Relaxed crystal structures

Ag2HgSiO4 (I-4), relaxed in r2SCAN:
{"group": "I-4", "cell": {"a": 5.013, "c": 9.252}, "sites": [["Hg", "2a", 0, 0, 0], ["Ag", "2b", 0, 0, 0.5], ["Si", "2c", 0, 0.5, 0.25], ["Ag", "2d", 0, 0.5, 0.75], ["O", "8g", 0.1823, 0.3008, 0.1502]]}

HgGa2O4 (Fd-3m), relaxed in HSEsol:
{"group": "Fd-3m", "origin": 2, "cell": {"a": 8.606}, "sites": [["Hg", "8a", 0.125, 0.125, 0.125], ["Ga", "16d", 0.5, 0.5, 0.5], ["O", "32e", 0.2698, 0.2698, 0.2698]]}

K2HgSiO4 (I-4), relaxed in r2SCAN:
{"group": "I-4", "cell": {"a": 5.955, "c": 7.167}, "sites": [["Hg", "2a", 0, 0, 0], ["K", "2b", 0, 0, 0.5], ["Si", "2c", 0, 0.5, 0.25], ["K", "2d", 0, 0.5, 0.75], ["O", "8g", 0.1383, 0.3147, 0.1247]]}

K2CdSiO4 (I-4), relaxed in r2SCAN:
{"group": "I-4", "cell": {"a": 5.817, "c": 7.432}, "sites": [["Cd", "2a", 0, 0, 0], ["K", "2b", 0, 0, 0.5], ["Si", "2c", 0, 0.5, 0.25], ["K", "2d", 0, 0.5, 0.75], ["O", "8g", 0.1343, 0.3047, 0.1298]]}

CuHgPS4 (Pna21), relaxed in r2SCAN:
{"group": "Pna2_1", "cell": {"a": 13.034, "b": 7.436, "c": 6.175}, "sites": [["P", "4a", 0.1622, 0.0323, 0], ["Hg", "4a", 0.1769, 0.5124, 0.0119], ["Cu", "4a", 0.4092, 0.2963, 0.001], ["S", "4a", 0.1483, 0.0501, 0.331], ["S", "4a", 0.3172, 1.0398, 0.9213], ["S", "4a", 0.0769, 0.2433, 0.8696], ["S", "4a", 0.0907, 0.8113, 0.8717]]}

CuHgPS4 (Pna21), relaxed in r2SCAN:
{"group": "Pna2_1", "cell": {"a": 12.734, "b": 7.431, "c": 6.141}, "sites": [["Cu", "4a", 0.1596, 0.0138, 0], ["Hg", "4a", 0.0722, 0.2802, 0.4924], ["P", "4a", 0.093, 0.7669, 0.5039], ["S", "4a", 0.0643, 0.2663, 0.0775], ["S", "4a", 0.1109, 0.7557, 0.1697], ["S", "4a", 0.1701, 0.9862, 0.6291], ["S", "4a", 0.1729, 0.552, 0.641]]}

HgGa2O4 (Pnma), relaxed in r2SCAN:
{"group": "Pnma", "cell": {"a": 8.918, "b": 2.955, "c": 12.619}, "sites": [["Hg", "4c", 0.1772, 0.25, 0.065], ["Ga", "4c", 0.044, 0.25, 0.3913], ["Ga", "4c", 0.1438, 0.25, 0.8075], ["O", "4c", 0.0606, 0.25, 0.6729], ["O", "4c", 0.2169, 0.25, 0.3001], ["O", "4c", 0.3783, 0.25, 0.9883], ["O", "4c", 0.4647, 0.25, 0.382]]}

HgGa2O4 (C2/m), relaxed in r2SCAN:
{"group": "C2/m", "cell": {"a": 14.586, "b": 3.015, "c": 3.839, "beta": 96.42}, "sites": [["Hg", "2a", 0, 0, 0], ["Ga", "4i", 0.6886, 0, 0.7238], ["O", "4i", 0.1006, 0, 0.6811], ["O", "4i", 0.2845, 0, 0.7637]]}
